Relaxed point defects in PdPt8 (I4/mmm)

Each is one defect in a periodic cell, named by the atoms that it adds and removes. Nearby atoms may have rearranged, and its site needn't be the most stable one. Unless it was free, the lattice is the bulk crystal's, which may come from another functional.

One interstitial B atom (BPd6Pt48, net moment 13.7 μB), relaxed in r2SCAN with the lattice free:
55
Lattice="0.0265 8.3668 -3.9494 8.3933 8.3933 -7.8989 -0.0138 -0.0137 -11.8774" pbc="T T T"
Pt 5.582 11.165 -19.759
Pt 8.385 11.184 -19.75
Pt 8.394 13.966 -19.766
Pt 6.975 6.975 -17.782
Pt 4.212 9.759 -17.793
Pt 6.982 9.776 -17.778
Pt 6.986 12.56 -17.799
Pt 2.797 5.556 -15.81
Pt 5.566 5.566 -15.822
Pt 2.816 8.359 -15.801
Pt 5.598 8.368 -15.816
Pd 8.383 8.384 -15.823
Pt 5.596 11.171 -15.823
Pt 6.978 6.979 -13.867
Pt 6.99 9.784 -13.869
Pt 7.007 12.555 -13.854
Pt 1.392 4.186 -13.844
Pd 4.168 4.169 -13.842
Pt 1.409 6.956 -13.828
Pt 4.192 6.96 -13.85
Pt 4.207 9.78 -13.848
Pd 8.387 8.387 -11.964
Pt 2.793 2.794 -11.853
Pt 2.804 5.57 -11.874
Pt 5.58 5.58 -11.895
Pt 2.801 8.373 -11.881
Pt 5.583 8.382 -11.896
Pt 5.602 11.185 -11.887
Pd -0.014 -0.013 -11.784
Pt 8.408 13.958 -11.839
Pt 1.395 1.395 -9.881
Pt 1.413 4.181 -9.898
Pd 4.205 4.205 -9.906
Pt 6.932 6.932 -9.894
Pt 1.417 6.964 -9.92
Pt 4.187 6.981 -9.904
B 8.39 8.391 -9.885
Pt 4.194 9.778 -9.9
Pt 6.935 9.846 -9.885
Pt 7.002 12.587 -9.87
Pt 0.006 2.775 -7.932
Pt 2.807 2.808 -7.926
Pt 0.014 5.557 -7.947
Pt 2.818 5.576 -7.938
Pt 5.585 5.586 -7.896
Pt 2.822 8.372 -7.931
Pt 5.591 8.382 -7.889
Pt 1.398 1.399 -5.966
Pt 1.411 4.168 -5.95
Pd 4.193 4.194 -5.935
Pt 1.479 6.909 -5.935
Pt 4.219 6.976 -5.92
Pt 0.005 2.796 -3.982
Pt 2.801 2.802 -3.974
Pt 1.455 1.456 -1.977
